Relaxed point defects in LiCu3P4Y8O8 (P63mc)

Each is one defect in a periodic cell, named by the atoms that it adds and removes. Nearby atoms may have rearranged, and its site needn't be the most stable one. Unless it was free, the lattice is the bulk crystal's, which may come from another functional.

One P vacancy (Cu18Li6O48P23Y48, charge -1), relaxed in r2SCAN:
143
Lattice="11.6319 6.7157 0 0 13.4314 0 0 0 14.099" pbc="T T T"
O 1.937 1.179 0.837
O 3.83 4.458 0.834
O 9.665 7.817 0.822
O 1.941 7.872 0.823
O 5.836 14.542 0.824
O 0.096 4.425 0.944
O 5.784 7.82 0.857
O 7.787 11.178 0.852
O 9.726 14.533 0.854
O 11.628 17.948 0.856
O 3.894 11.236 0.985
O 7.72 17.873 0.983
Y 5.743 5.582 1.431
Y 9.675 5.6 1.421
Y 1.963 5.678 1.364
Y 7.733 8.93 1.439
Y 11.575 8.905 1.359
Y 0.016 8.984 1.438
Y 3.869 8.959 1.426
Y 5.88 12.32 1.406
Y 9.752 12.283 1.438
Y 1.924 12.382 1.426
Y 7.779 15.612 1.403
Y 3.917 15.659 1.381
Li 7.668 4.432 3.32
Li 3.889 11.265 3.316
P 0.082 0.145 3.518
Cu 1.947 1.679 3.533
P 5.616 3.37 3.545
P 3.795 6.587 3.527
P 0.056 6.656 3.523
P 7.737 6.715 3.531
Cu 9.672 7.812 3.531
Cu 1.94 7.875 3.55
P 1.925 10.098 3.533
P 5.844 10.051 3.533
P 9.785 10.057 3.518
Cu 7.819 11.163 3.532
Cu 0.007 11.288 3.534
P 7.771 13.425 3.517
P 3.77 13.586 3.532
Cu 5.827 14.541 3.532
Cu 9.748 14.524 3.534
P 9.715 16.792 3.525
Cu 3.398 4.195 3.571
Li 0.403 4.27 3.554
Cu 5.754 7.785 3.557
Y 9.628 5.572 5.618
Y 1.969 12.344 5.604
Y 5.828 12.292 5.624
Y 9.761 12.279 5.601
Y 7.764 15.667 5.627
Y 5.686 5.601 5.656
Y 2.027 5.734 5.746
Y 3.872 8.889 5.672
Y 11.573 8.907 5.684
Y 7.772 8.954 5.676
Y 3.914 15.6 5.742
Y 11.601 15.726 5.676
O 0.057 4.413 6.105
O 3.889 11.253 6.142
O 7.753 17.862 6.145
O 1.927 1.158 6.22
O 3.802 4.321 6.197
O 9.664 7.804 6.236
O 5.912 7.883 6.177
O 1.819 7.955 6.227
O 7.78 11.185 6.203
O 5.85 14.528 6.233
O 9.713 14.538 6.2
O 11.623 17.948 6.197
O 5.923 5.5 7.885
O 1.789 5.565 7.949
O 11.599 8.918 7.918
O 3.889 9.122 7.899
O 1.932 12.337 7.871
O 5.845 12.307 7.882
O 9.724 12.29 7.858
O 7.782 15.642 7.885
O 9.678 19.008 7.884
O 7.759 8.959 8.036
O 11.596 15.711 8.037
O 3.897 15.623 8.07
Y 3.861 4.647 8.425
Y 5.66 7.738 8.399
Y 2.083 7.793 8.448
Y 1.905 1.108 8.483
Y 9.686 7.79 8.494
Y 7.767 11.214 8.46
Y 11.601 11.153 8.47
Y 3.884 11.254 8.458
Y 5.873 14.522 8.489
Y 9.689 14.519 8.456
Y 7.778 17.868 8.462
Y 11.63 17.955 8.455
Li 3.886 2.271 10.134
Li 7.705 8.932 10.139
Li 0.025 8.952 10.151
P 1.924 3.36 10.609
Cu 1.93 5.603 10.575
Cu 5.822 5.587 10.584
P 3.881 6.725 10.575
P 7.749 6.701 10.615
Cu 11.615 8.948 10.606
Cu 3.887 8.975 10.583
P 1.947 10.089 10.614
P 5.813 10.087 10.629
P 9.669 10.061 10.606
Cu 1.948 12.317 10.604
Cu 5.821 12.316 10.602
Cu 9.702 12.294 10.602
P 3.881 13.441 10.616
P 7.768 13.422 10.567
P 11.621 13.432 10.619
Cu 7.776 15.663 10.604
P 5.836 16.786 10.616
P 9.707 16.778 10.625
Cu 9.685 19.008 10.603
P 11.624 20.135 10.57
Y 3.874 4.455 12.649
Y 9.633 7.83 12.647
Y 1.919 7.878 12.645
Y 5.81 14.564 12.646
Y 1.965 1.148 12.653
Y 0.021 4.472 12.681
Y 5.819 7.846 12.676
Y 7.764 11.147 12.677
Y -0.001 11.177 12.679
Y 3.887 11.208 12.708
Y 9.749 14.551 12.678
Y 7.74 17.892 12.708
O 1.935 5.629 13.234
O 11.597 8.941 13.228
O 3.898 15.665 13.227
O 5.811 5.577 13.284
O 7.732 8.941 13.27
O 0.004 8.98 13.27
O 3.879 8.999 13.282
O 1.957 12.335 13.282
O 5.83 12.304 13.273
O 9.743 12.277 13.289
O 7.784 15.662 13.271
O 9.658 19 13.278

One Li vacancy (Cu18Li5O48P24Y48, charge -1), loosely relaxed in r2SCAN:
143
Lattice="11.6319 6.7157 0 0 13.4314 0 0 0 14.099" pbc="T T T"
O 0 4.478 0.841
O 5.817 7.837 0.846
O 0 11.191 0.846
O 5.814 14.552 0.846
O 1.941 1.132 0.854
O 3.868 4.471 0.854
O 1.927 7.83 0.853
O 9.692 7.849 0.853
O 7.764 11.186 0.854
O 9.705 14.546 0.854
O 7.755 4.478 0.99
O 3.877 11.194 0.99
Y 5.769 5.613 1.423
Y 9.732 5.63 1.423
Y 3.868 8.905 1.424
Y 7.766 8.961 1.45
Y 1.901 12.345 1.423
Y 5.864 12.328 1.424
Y 7.765 15.621 1.424
Y 3.868 2.246 1.45
Y 0.001 2.297 1.467
Y 1.889 5.568 1.468
Y 0.002 8.941 1.45
Y 9.744 12.283 1.469
Li 7.754 4.478 3.169
Li 3.877 11.193 3.169
P 0.002 0.004 3.53
Cu 1.943 1.14 3.544
P 1.896 3.384 3.538
Cu 3.862 4.464 3.549
P 0.002 6.664 3.537
P 3.875 6.714 3.528
Cu 1.916 7.828 3.55
Cu 5.815 7.834 3.547
Cu 9.688 7.859 3.547
P 9.74 10.1 3.537
Cu 0.001 11.194 3.548
Cu 7.772 11.179 3.547
P 7.76 13.429 3.529
Cu 9.713 14.543 3.545
Cu 5.816 14.552 3.549
P 5.811 3.355 3.558
P 7.759 6.725 3.556
P 1.934 10.066 3.556
P 5.826 10.072 3.558
P 3.879 13.439 3.557
P 9.701 16.784 3.556
Y 3.873 2.24 5.648
Y 0 2.299 5.584
Y 1.887 5.567 5.584
Y 5.833 5.582 5.614
Y 9.67 5.589 5.614
Y 0 8.951 5.648
Y 3.872 8.978 5.614
Y 7.758 8.956 5.649
Y 1.962 12.305 5.615
Y 5.799 12.297 5.613
Y 9.745 12.283 5.583
Y 7.76 15.693 5.613
O 1.955 1.132 6.217
O 0 4.478 6.224
O 3.875 4.457 6.216
O 7.753 4.478 6.199
O 1.918 7.844 6.215
O 5.828 7.844 6.22
O 9.675 7.848 6.216
O 0 11.178 6.22
O 3.877 11.193 6.199
O 7.756 11.171 6.216
O 5.802 14.559 6.219
O 9.712 14.561 6.216
O 1.934 5.597 7.879
O 5.817 5.594 7.885
O 9.688 5.597 7.885
O 3.875 8.959 7.885
O 11.629 8.958 7.88
O 1.941 12.313 7.886
O 5.811 12.309 7.885
O 9.695 12.312 7.88
O 7.754 15.676 7.885
O 3.878 2.239 8.036
O 7.752 8.955 8.037
O 11.63 15.671 8.036
Y 1.901 1.106 8.456
Y 3.869 4.517 8.456
Y 7.753 4.479 8.479
Y 1.968 7.813 8.456
Y 5.781 7.816 8.461
Y 9.726 7.821 8.456
Y 3.874 11.194 8.479
Y 7.758 11.234 8.455
Y 11.63 11.194 8.483
Y 5.847 14.532 8.461
Y 9.659 14.528 8.455
Y 11.63 17.947 8.461
Li 3.876 2.239 10.225
Li 7.752 8.955 10.224
Li 11.63 15.671 10.223
P 1.93 3.362 10.598
P 5.819 3.363 10.609
Cu 1.938 5.599 10.594
Cu 5.817 5.594 10.604
Cu 9.688 5.599 10.603
P 3.876 6.718 10.564
P 7.749 6.709 10.608
P 11.628 6.715 10.564
Cu 3.872 8.958 10.603
Cu 11.629 8.954 10.594
P 1.941 10.081 10.607
P 5.805 10.078 10.608
P 9.694 10.079 10.598
Cu 1.941 12.313 10.604
Cu 5.813 12.311 10.604
Cu 9.692 12.313 10.594
P 3.874 13.425 10.607
P 7.75 13.434 10.564
P 11.628 13.427 10.599
Cu 7.754 15.674 10.603
P 9.684 16.795 10.607
Y 1.949 1.14 12.69
Y 3.865 4.458 12.69
Y 7.753 4.478 12.725
Y 1.914 7.838 12.69
Y 5.843 7.852 12.681
Y 9.679 7.855 12.689
Y 3.875 11.194 12.725
Y 7.764 11.173 12.69
Y 11.63 11.195 12.686
Y 5.786 14.568 12.681
Y 9.714 14.553 12.69
Y 11.63 17.876 12.68
O 3.873 2.241 13.257
O 1.938 5.598 13.268
O 5.824 5.59 13.277
O 9.681 5.593 13.277
O 3.875 8.967 13.278
O 7.757 8.957 13.257
O 11.63 8.955 13.267
O 1.948 12.308 13.276
O 5.805 12.305 13.278
O 9.692 12.313 13.268
O 7.755 15.682 13.278
O 11.63 15.667 13.257

One Y vacancy (Cu18Li6O48P24Y47, charge -3), loosely relaxed in r2SCAN:
143
Lattice="11.6319 6.7157 0 0 13.4314 0 0 0 14.099" pbc="T T T"
O 0.018 4.466 0.817
O 3.884 4.461 0.831
O 1.952 7.835 0.823
O 5.833 7.824 0.825
O 9.7 7.823 0.823
O 0.018 11.183 0.825
O 7.777 11.174 0.816
O 9.721 14.54 0.816
O 1.957 14.552 0.831
O 5.817 14.551 0.819
O 3.883 11.189 0.97
O 7.76 17.905 0.97
Y 5.783 5.606 1.407
Y 3.891 8.903 1.403
Y 7.788 8.979 1.447
Y 1.914 12.335 1.407
Y 5.911 12.316 1.426
Y 7.8 15.585 1.427
Y 11.628 15.627 1.448
Y 3.883 15.667 1.426
Y 9.744 19.041 1.404
Y 0 2.296 1.453
Y 1.888 5.568 1.454
Y 9.751 12.279 1.497
Li 3.899 11.191 3.132
Li 7.767 17.89 3.133
Cu 1.948 1.129 3.514
P 1.92 3.369 3.494
Cu 3.874 4.463 3.513
P 0.038 6.671 3.484
P 3.895 6.712 3.503
P 7.765 6.699 3.54
Cu 1.945 7.836 3.522
Cu 5.834 7.832 3.519
Cu 9.696 7.828 3.522
P 1.959 10.073 3.54
P 5.85 10.07 3.502
P 9.752 10.063 3.484
Cu 0.012 11.177 3.519
P 0.013 13.417 3.503
P 3.884 13.433 3.537
P 7.767 13.424 3.473
Cu 5.825 14.545 3.528
P 5.818 16.782 3.538
P 9.714 16.763 3.502
Cu 7.827 11.194 3.676
Cu 9.728 14.487 3.676
Li 10.323 11.948 5.156
Y 0.004 2.293 5.564
Y 1.893 5.567 5.565
Y 5.837 5.572 5.595
Y 7.76 8.929 5.637
Y 0.024 8.961 5.637
Y 3.897 8.978 5.594
Y 1.972 12.306 5.595
Y 5.8 12.29 5.607
Y 3.88 15.667 5.619
Y 7.768 15.695 5.608
Y 9.683 18.997 5.594
O 0.118 4.408 6.185
O 3.882 4.454 6.2
O 7.755 4.482 6.188
O 1.96 7.845 6.198
O 5.832 7.818 6.21
O 9.695 7.811 6.197
O 7.473 11 6.234
O 0.024 11.187 6.21
O 3.874 11.188 6.187
O 1.96 14.557 6.199
O 5.791 14.567 6.201
O 9.72 14.891 6.234
O 1.956 5.611 7.872
O 5.821 5.581 7.877
O 11.625 8.933 7.871
O 3.902 8.96 7.872
O 1.955 12.315 7.876
O 5.777 12.356 7.902
O 7.698 15.681 7.903
O 9.7 19.002 7.872
O 3.866 2.244 8.001
O 7.788 8.897 8.049
O 9.683 12.317 8.019
O 0.067 8.954 8.05
Y 1.909 1.111 8.443
Y 3.871 4.505 8.445
Y 1.999 7.812 8.44
Y 9.742 7.793 8.439
Y 7.757 11.23 8.373
Y 11.611 11.206 8.395
Y 9.662 14.528 8.372
Y 5.799 7.806 8.451
Y 0.015 11.222 8.45
Y 3.886 11.193 8.467
Y 5.824 14.546 8.452
Y 7.758 17.9 8.468
Li 0.014 8.94 10.191
Li 7.774 8.949 10.193
Li 3.878 15.669 10.326
Cu 9.699 12.309 10.437
Cu 0.004 2.234 10.564
P 1.93 3.362 10.572
Cu 1.944 5.595 10.565
Cu 5.826 5.589 10.592
P 0.008 6.707 10.614
P 3.887 6.713 10.554
P 7.761 6.698 10.606
Cu 3.89 8.954 10.599
P 1.957 10.076 10.606
P 5.824 10.071 10.582
P 9.705 10.07 10.613
Cu 1.949 12.307 10.592
Cu 5.822 12.304 10.574
P 0.007 13.423 10.553
P 3.88 13.418 10.6
P 7.752 13.432 10.588
Cu 7.765 15.668 10.575
P 5.828 16.792 10.6
P 9.698 16.783 10.582
Cu 9.7 19.017 10.599
Y 1.947 1.135 12.676
Y 3.869 4.459 12.676
Y 1.918 7.832 12.67
Y 5.869 7.85 12.666
Y 9.685 7.852 12.67
Y 0.014 11.14 12.666
Y 3.895 11.192 12.717
Y 7.796 11.183 12.66
Y 11.618 11.202 12.662
Y 9.724 14.517 12.66
Y 5.816 14.552 12.669
Y 7.763 17.893 12.717
O 3.877 2.238 13.222
O 0.009 8.943 13.243
O 7.769 8.952 13.242
O 0.007 2.23 13.254
O 1.952 5.594 13.255
O 5.833 5.582 13.258
O 3.903 8.965 13.254
O 1.96 12.304 13.258
O 5.815 12.298 13.271
O 9.705 12.303 13.287
O 7.768 15.677 13.271
O 9.696 18.999 13.255

One Cu vacancy (Cu17Li6O48P24Y48, charge -1), relaxed in r2SCAN:
143
Lattice="11.6319 6.7157 0 0 13.4314 0 0 0 14.099" pbc="T T T"
O 3.881 4.479 0.849
O 1.937 7.839 0.836
O 5.82 7.837 0.84
O 9.688 7.839 0.836
O -0.001 11.187 0.84
O 7.757 11.193 0.851
O 1.943 14.548 0.85
O 5.815 14.55 0.852
O 9.693 14.552 0.851
O 0 4.476 0.986
O 7.752 4.477 0.994
O 3.875 11.199 0.994
Y 0.007 2.196 1.419
Y 1.977 5.613 1.419
Y 5.785 5.605 1.434
Y 3.882 8.926 1.421
Y 7.751 8.96 1.438
Y 1.912 12.335 1.434
Y 9.654 12.337 1.436
Y 11.628 15.667 1.439
Y 9.723 19.043 1.422
Y 5.851 12.375 1.469
Y 3.922 15.648 1.498
Y 7.715 15.611 1.469
Li 0.006 4.475 3.168
Li 7.737 4.477 3.197
Li 3.87 11.211 3.196
Cu 3.885 4.488 3.547
P 3.879 6.726 3.517
P 11.623 6.711 3.517
Cu 1.937 7.839 3.549
Cu 5.82 7.839 3.548
Cu 9.689 7.837 3.55
Cu 7.766 11.192 3.55
P 7.732 13.446 3.523
P 3.914 13.467 3.547
Cu 1.934 14.539 3.542
Cu 9.699 14.542 3.549
P 5.804 16.743 3.546
Cu 11.63 17.903 3.549
P 1.949 3.352 3.551
P 0.012 6.719 3.553
P 7.76 6.729 3.553
P 1.931 10.065 3.553
P 5.826 10.073 3.552
P 9.698 10.064 3.553
P 9.699 16.782 3.552
Y 0.011 2.263 5.613
Y 1.917 5.577 5.613
Y 5.843 5.567 5.595
Y 3.884 8.99 5.614
Y 1.973 12.305 5.594
Y 5.798 12.349 5.564
Y 9.714 12.304 5.602
Y 3.921 15.649 5.59
Y 7.707 15.669 5.564
Y 9.67 19.01 5.613
Y 7.751 8.959 5.658
Y 11.629 15.666 5.658
O 0 4.475 6.199
O 3.88 4.463 6.205
O 1.929 7.843 6.222
O 5.829 7.839 6.218
O 9.679 7.845 6.221
O 0 11.176 6.218
O 3.881 11.201 6.183
O 7.763 11.18 6.21
O 1.959 14.556 6.206
O 5.803 14.556 6.21
O 9.705 14.555 6.21
O 7.754 17.903 6.182
O 0.004 2.243 7.884
O 1.937 5.592 7.884
O 5.822 5.588 7.88
O 9.687 5.592 7.883
O 3.879 8.964 7.883
O 1.95 12.311 7.88
O 5.813 12.317 7.869
O 9.696 12.311 7.885
O 7.748 15.671 7.869
O 7.753 8.957 8.033
O 3.884 15.666 8.029
O 11.629 15.67 8.033
Y 3.88 4.506 8.445
Y 7.748 11.239 8.448
Y 1.915 14.534 8.445
Y 5.847 14.533 8.45
Y 9.65 14.535 8.448
Y 1.973 7.816 8.462
Y 5.782 7.811 8.458
Y 9.727 7.816 8.461
Y 0.005 11.235 8.457
Y 3.885 11.201 8.464
Y 11.63 11.194 8.479
Y 7.752 17.898 8.464
Li 7.754 8.959 10.218
Li 3.88 15.669 10.217
Li 11.628 15.669 10.218
Cu 0.003 2.24 10.599
P 1.935 3.36 10.606
P 5.82 3.362 10.608
Cu 1.94 5.594 10.599
Cu 5.819 5.592 10.597
Cu 9.689 5.595 10.596
P 3.877 6.717 10.564
P 7.751 6.71 10.601
P 11.63 6.716 10.564
Cu 3.878 8.961 10.596
P 1.942 10.08 10.601
P 5.808 10.083 10.604
P 9.7 10.08 10.604
Cu 1.944 12.312 10.598
Cu 5.814 12.316 10.599
Cu 9.694 12.312 10.597
P 3.875 13.425 10.606
P 7.752 13.434 10.566
P 11.63 13.424 10.605
Cu 7.751 15.672 10.598
P 9.682 16.792 10.604
Y 3.879 4.44 12.687
Y 5.838 7.846 12.674
Y 1.913 7.851 12.672
Y 9.666 7.85 12.671
Y 0.001 11.168 12.674
Y 3.883 11.2 12.729
Y 7.747 11.175 12.687
Y 11.628 11.195 12.719
Y 1.972 14.568 12.687
Y 5.792 14.565 12.688
Y 9.705 14.567 12.687
Y 7.752 17.9 12.728
O 0.001 2.254 13.271
O 1.926 5.589 13.272
O 5.829 5.586 13.274
O 9.679 5.588 13.273
O 3.879 8.972 13.272
O 7.752 8.959 13.253
O 1.954 12.306 13.273
O 5.803 12.312 13.29
O 9.702 12.308 13.276
O 3.884 15.666 13.272
O 7.748 15.682 13.289
O 11.627 15.67 13.253

One interstitial O atom (Cu18Li6O49P24Y48, charge -2), relaxed in r2SCAN:
145
Lattice="11.6319 6.7157 0 0 13.4314 0 0 0 14.099" pbc="T T T"
O 0.008 4.474 0.824
O 3.889 4.483 0.832
O 1.952 7.831 0.831
O 5.82 7.836 0.832
O 9.708 7.834 0.822
O 0.009 11.199 0.824
O 3.885 11.196 0.825
O 7.763 11.196 0.832
O 1.943 14.547 0.823
O 9.702 14.548 0.832
O 5.83 14.553 0.831
O 7.766 17.909 0.824
Y 0.012 2.257 1.41
Y 1.924 5.575 1.401
Y 5.854 5.588 1.401
Y 7.774 8.948 1.414
Y 0.013 8.964 1.414
Y 3.881 8.984 1.401
Y 1.964 12.303 1.408
Y 5.802 12.304 1.401
Y 9.725 12.294 1.401
Y 3.877 15.666 1.412
Y 7.772 15.697 1.403
Y 9.686 19.021 1.409
P 1.963 3.359 3.475
Cu 3.901 4.477 3.476
P 0.012 6.695 3.484
P 3.888 6.716 3.541
P 7.76 6.727 3.474
Cu 1.939 7.825 3.474
Cu 5.82 7.846 3.475
Cu 9.696 7.84 3.535
P 1.944 10.06 3.475
P 5.811 10.083 3.484
P 9.692 10.073 3.474
Cu 0.011 11.185 3.528
Cu 7.753 11.192 3.474
P 0.013 13.431 3.519
P 3.898 13.443 3.472
P 7.766 13.431 3.542
Cu 9.71 14.54 3.474
Cu 1.957 14.554 3.535
Cu 5.831 14.564 3.476
P 5.846 16.799 3.485
P 9.712 16.777 3.472
Li 3.85 11.215 3.93
Li 7.805 17.931 3.942
Li 0.01 4.432 3.951
Y 1.98 5.599 5.605
Y 5.812 5.623 5.603
Y 0.012 8.88 5.63
Y 3.872 8.93 5.603
Y 7.699 8.994 5.631
Y 5.842 12.338 5.602
Y 9.671 12.314 5.604
Y 7.781 15.643 5.604
Y 3.953 15.708 5.633
Y 0.009 2.059 5.71
Y 1.803 12.394 5.707
Y 9.856 19.114 5.709
O 0.01 4.509 6.039
O 3.909 11.182 6.036
O 7.744 17.895 6.037
O 3.897 4.479 6.214
O 1.944 7.828 6.215
O 5.821 7.844 6.216
O 9.524 7.938 6.16
O 0.011 10.987 6.163
O 7.755 11.193 6.215
O 9.709 14.544 6.216
O 2.129 14.65 6.16
O 5.831 14.559 6.214
O 0.009 13.434 7.034
O 0.009 2.444 7.91
O 1.947 5.607 7.856
O 5.82 5.591 7.855
O 3.896 8.956 7.855
O 2.124 12.207 7.91
O 5.829 12.306 7.854
O 9.705 12.322 7.856
O 7.753 15.671 7.855
O 9.522 18.927 7.909
O 0.008 8.931 8.037
O 7.741 8.967 8.035
O 3.909 15.685 8.036
Y 0.01 4.554 8.438
Y 9.849 7.748 8.362
Y 3.951 11.156 8.444
Y 0.008 11.367 8.362
Y 1.796 14.461 8.361
Y 7.696 17.872 8.442
Y 3.872 4.506 8.467
Y 1.978 7.838 8.467
Y 5.81 7.81 8.468
Y 7.778 11.22 8.467
Y 5.839 14.526 8.468
Y 9.671 14.552 8.468
Li 7.803 8.932 10.133
Li 0.008 9.002 10.131
Li 3.845 15.648 10.124
Cu 0.009 2.249 10.529
P 3.885 6.718 10.533
Cu 1.955 12.309 10.538
P 7.762 13.433 10.534
Cu 9.695 19.025 10.537
P 5.803 3.349 10.586
P 1.94 3.372 10.6
Cu 1.941 5.61 10.59
Cu 5.821 5.585 10.593
P 0.007 6.739 10.583
P 7.754 6.705 10.598
Cu 3.898 8.957 10.593
P 1.959 10.076 10.6
P 5.842 10.065 10.584
P 9.706 10.088 10.599
Cu 5.83 12.303 10.592
Cu 9.711 12.323 10.59
P 0.008 13.433 10.552
P 3.89 13.422 10.596
Cu 7.748 15.672 10.59
P 9.686 16.79 10.598
Y 3.881 4.449 12.667
Y 0.01 4.468 12.656
Y 5.852 7.847 12.667
Y 9.688 7.844 12.659
Y 1.925 7.855 12.667
Y 0.007 11.177 12.66
Y 3.877 11.2 12.655
Y 7.766 11.167 12.667
Y 1.961 14.561 12.659
Y 5.796 14.563 12.667
Y 9.722 14.57 12.667
Y 7.771 17.914 12.654
O 0.009 2.236 13.244
O 1.951 5.602 13.236
O 5.822 5.598 13.236
O 0.008 8.958 13.243
O 3.889 8.953 13.236
O 7.767 8.954 13.243
O 1.945 12.314 13.243
O 5.827 12.315 13.236
O 9.701 12.316 13.235
O 3.882 15.669 13.243
O 7.761 15.668 13.237
O 9.704 19.029 13.245

One interstitial P atom (Cu18Li6O48P25Y48, charge -1), loosely relaxed in r2SCAN:
145
Lattice="11.6319 6.7157 0 0 13.4314 0 0 0 14.099" pbc="T T T"
O 3.914 4.453 0.839
O 1.927 7.803 0.849
O 5.826 7.825 0.831
O 9.708 7.842 0.826
O 0.026 11.192 0.831
O 7.769 11.181 0.838
O 1.962 14.534 0.837
O 5.844 14.53 0.844
O 9.71 14.518 0.836
O 7.746 4.477 0.948
O 0.011 4.485 1.001
O 3.871 11.179 0.954
Y 0.033 2.191 1.392
Y 2.005 5.578 1.397
Y 5.806 5.599 1.411
Y 3.877 8.913 1.415
Y 7.755 8.937 1.397
Y 1.928 12.315 1.409
Y 5.84 12.302 1.405
Y 9.668 12.328 1.418
Y 3.904 15.65 1.437
Y 7.79 15.634 1.413
Y 11.62 15.665 1.431
Y 9.729 19.018 1.406
Li 0.022 4.457 3.117
Li 3.878 11.171 3.27
Li 7.758 17.904 3.257
P 9.717 16.795 3.428
P 1.966 3.33 3.504
Cu 3.891 4.451 3.541
P 3.874 6.689 3.504
P 7.76 6.719 3.504
Cu 1.919 7.792 3.531
Cu 5.81 7.81 3.507
Cu 9.71 7.796 3.504
P 1.937 10.031 3.53
P 5.816 10.036 3.481
P 9.699 10.015 3.515
Cu 7.742 11.144 3.468
Cu 0.021 11.18 3.527
P 0.027 13.413 3.499
P 3.902 13.42 3.525
P 7.78 13.407 3.546
Cu 1.966 14.532 3.52
Cu 5.841 14.525 3.55
P 5.82 16.761 3.541
P 11.607 13.419 3.635
Cu 9.694 14.565 3.641
Y 9.7 12.086 5.381
Y 0.039 2.177 5.601
Y 1.914 5.547 5.617
Y 5.812 5.59 5.6
Y 3.875 8.941 5.619
Y 7.744 8.853 5.634
Y 1.997 12.295 5.602
Y 5.834 12.261 5.62
Y 7.706 15.764 5.647
Y 9.699 18.999 5.622
Y 0.082 9.027 5.689
Y 3.908 15.64 5.669
O 7.655 10.98 6.143
O 0.121 4.312 6.157
O 3.899 4.422 6.212
O 7.744 4.583 6.155
O 1.958 7.802 6.236
O 5.793 7.815 6.205
O 9.705 7.805 6.205
O 3.859 11.139 6.151
O 0.051 11.246 6.218
O 2.009 14.527 6.216
O 5.792 14.511 6.197
O 9.718 15.327 6.284
O 8.282 13.235 7.437
O 0.053 2.127 7.881
O 2 5.546 7.887
O 5.794 5.617 7.88
O 3.868 8.933 7.895
O 5.68 12.23 7.868
O 1.975 12.304 7.885
P 9.739 12.509 7.93
O 7.55 15.912 7.91
O 9.706 19.032 7.894
O 7.739 8.856 7.981
O 3.936 15.632 8.044
O 0.131 9.053 8.11
Y 7.563 11.11 8.431
Y 5.949 14.441 8.428
Y 9.575 14.996 8.427
Y 0.209 4.295 8.483
Y 3.924 4.481 8.466
Y 7.717 4.595 8.484
Y 1.973 7.77 8.477
Y 5.779 7.815 8.481
Y 9.719 7.824 8.47
Y 3.838 11.149 8.477
Y 0.036 11.284 8.481
Y 1.969 14.49 8.474
Li 0.034 8.95 10.207
Cu 9.725 12.366 10.18
Li 3.944 15.635 10.164
Li 7.779 8.957 10.486
Cu 0.021 2.228 10.642
P 1.978 3.322 10.566
Cu 1.962 5.561 10.632
Cu 5.827 5.604 10.631
Cu 9.707 5.611 10.623
P 3.884 6.706 10.58
P 7.762 6.707 10.609
Cu 3.868 8.94 10.614
P 5.797 10.065 10.568
P 9.732 10.094 10.633
Cu 1.964 12.309 10.63
Cu 5.835 12.301 10.629
P 0.021 13.426 10.585
P 3.9 13.411 10.624
Cu 7.743 15.685 10.65
P 9.689 16.819 10.611
P 5.82 3.377 10.667
P 0.047 6.708 10.735
P 1.956 10.083 10.665
P 7.767 13.438 10.676
Y 9.738 14.51 12.647
Y 3.909 4.424 12.674
Y 1.895 7.832 12.679
Y 5.825 7.84 12.677
Y 9.699 7.848 12.675
Y 0.018 11.158 12.674
Y 3.879 11.178 12.712
Y 7.805 11.207 12.654
Y 11.613 11.223 12.686
Y 1.994 14.551 12.672
Y 5.821 14.553 12.68
Y 7.756 17.905 12.718
O 7.755 8.951 13.211
O 0.037 2.253 13.259
O 1.966 5.543 13.274
O 5.832 5.601 13.268
O 3.888 8.952 13.277
O 1.966 12.308 13.267
O 5.807 12.277 13.272
O 9.717 12.281 13.305
O 3.888 15.652 13.267
O 7.784 15.692 13.279
O 11.626 15.684 13.271
O 9.694 19.015 13.267
